Relaxed structures: Fe4TiSi3

Biaxial strain was applied to Fe4TiSi3 in the (001) plane. Positive strain is tensile. Indices refer to the conventional cell of the ordered crystal (P4/mmm). The atoms and the rest of the lattice relaxed, so that the only stress is the imposed one.

Fe4TiSi3 (P4/mmm), relaxed in PBEsol (VASP):
{"group": "P4/mmm", "cell": {"a": 3.922, "c": 5.546}, "sites": [["Fe", "4i", 0, 0.5, 0.2594], ["Si", "1b", 0, 0, 0.5], ["Si", "1c", 0.5, 0.5, 0], ["Si", "1d", 0.5, 0.5, 0.5], ["Ti", "1a", 0, 0, 0]]}

Fe4TiSi3 (P4/mmm), -2% biaxial strain in the (001) plane, relaxed in r2SCAN (VASP):
{"group": "P4/mmm", "cell": {"a": 3.848, "c": 5.625}, "sites": [["Fe", "4i", 0, 0.5, 0.26], ["Si", "1b", 0, 0, 0.5], ["Si", "1c", 0.5, 0.5, 0], ["Si", "1d", 0.5, 0.5, 0.5], ["Ti", "1a", 0, 0, 0]]}

Fe4TiSi3 (P4/mmm), -2% biaxial strain in the (001) plane, relaxed in PBEsol (VASP):
{"group": "P4/mmm", "cell": {"a": 3.844, "c": 5.625}, "sites": [["Fe", "4i", 0, 0.5, 0.26], ["Si", "1b", 0, 0, 0.5], ["Si", "1c", 0.5, 0.5, 0], ["Si", "1d", 0.5, 0.5, 0.5], ["Ti", "1a", 0, 0, 0]]}

Fe4TiSi3 (P4/mmm), -1% biaxial strain in the (001) plane, relaxed in r2SCAN (VASP):
{"group": "P4/mmm", "cell": {"a": 3.887, "c": 5.588}, "sites": [["Fe", "4i", 0, 0.5, 0.2597], ["Si", "1b", 0, 0, 0.5], ["Si", "1c", 0.5, 0.5, 0], ["Si", "1d", 0.5, 0.5, 0.5], ["Ti", "1a", 0, 0, 0]]}

Fe4TiSi3 (P4/mmm), -1% biaxial strain in the (001) plane, relaxed in PBEsol (VASP):
{"group": "P4/mmm", "cell": {"a": 3.883, "c": 5.584}, "sites": [["Fe", "4i", 0, 0.5, 0.2597], ["Si", "1b", 0, 0, 0.5], ["Si", "1c", 0.5, 0.5, 0], ["Si", "1d", 0.5, 0.5, 0.5], ["Ti", "1a", 0, 0, 0]]}

Fe4TiSi3 (P4/mmm), +1% biaxial strain in the (001) plane, relaxed in r2SCAN (VASP):
{"group": "P4/mmm", "cell": {"a": 3.966, "c": 5.525}, "sites": [["Fe", "4i", 0, 0.5, 0.2593], ["Si", "1b", 0, 0, 0.5], ["Si", "1c", 0.5, 0.5, 0], ["Si", "1d", 0.5, 0.5, 0.5], ["Ti", "1a", 0, 0, 0]]}

Fe4TiSi3 (P4/mmm), +1% biaxial strain in the (001) plane, relaxed in PBEsol (VASP):
{"group": "P4/mmm", "cell": {"a": 3.961, "c": 5.512}, "sites": [["Fe", "4i", 0, 0.5, 0.2593], ["Si", "1b", 0, 0, 0.5], ["Si", "1c", 0.5, 0.5, 0], ["Si", "1d", 0.5, 0.5, 0.5], ["Ti", "1a", 0, 0, 0]]}

Fe4TiSi3 (P4/mmm), +2% biaxial strain in the (001) plane, relaxed in r2SCAN (VASP):
{"group": "P4/mmm", "cell": {"a": 4.005, "c": 5.497}, "sites": [["Fe", "4i", 0, 0.5, 0.2592], ["Si", "1b", 0, 0, 0.5], ["Si", "1c", 0.5, 0.5, 0], ["Si", "1d", 0.5, 0.5, 0.5], ["Ti", "1a", 0, 0, 0]]}

Fe4TiSi3 (P4/mmm), +2% biaxial strain in the (001) plane, relaxed in PBEsol (VASP):
{"group": "P4/mmm", "cell": {"a": 4.001, "c": 5.482}, "sites": [["Fe", "4i", 0, 0.5, 0.2592], ["Si", "1b", 0, 0, 0.5], ["Si", "1c", 0.5, 0.5, 0], ["Si", "1d", 0.5, 0.5, 0.5], ["Ti", "1a", 0, 0, 0]]}

Fe4TiSi3 (P4/mmm), +2% biaxial strain in the (001) plane, other dimensions held, relaxed in r2SCAN (VASP):
{"group": "P4/mmm", "cell": {"a": 4.005, "c": 5.555}, "sites": [["Fe", "4i", 0, 0.5, 0.2596], ["Si", "1b", 0, 0, 0.5], ["Si", "1c", 0.5, 0.5, 0], ["Si", "1d", 0.5, 0.5, 0.5], ["Ti", "1a", 0, 0, 0]]}

Fe4TiSi3 (P4/mmm), +2% biaxial strain in the (001) plane, other dimensions held, relaxed in PBEsol (VASP):
{"group": "P4/mmm", "cell": {"a": 4.001, "c": 5.546}, "sites": [["Fe", "4i", 0, 0.5, 0.2596], ["Si", "1b", 0, 0, 0.5], ["Si", "1c", 0.5, 0.5, 0], ["Si", "1d", 0.5, 0.5, 0.5], ["Ti", "1a", 0, 0, 0]]}
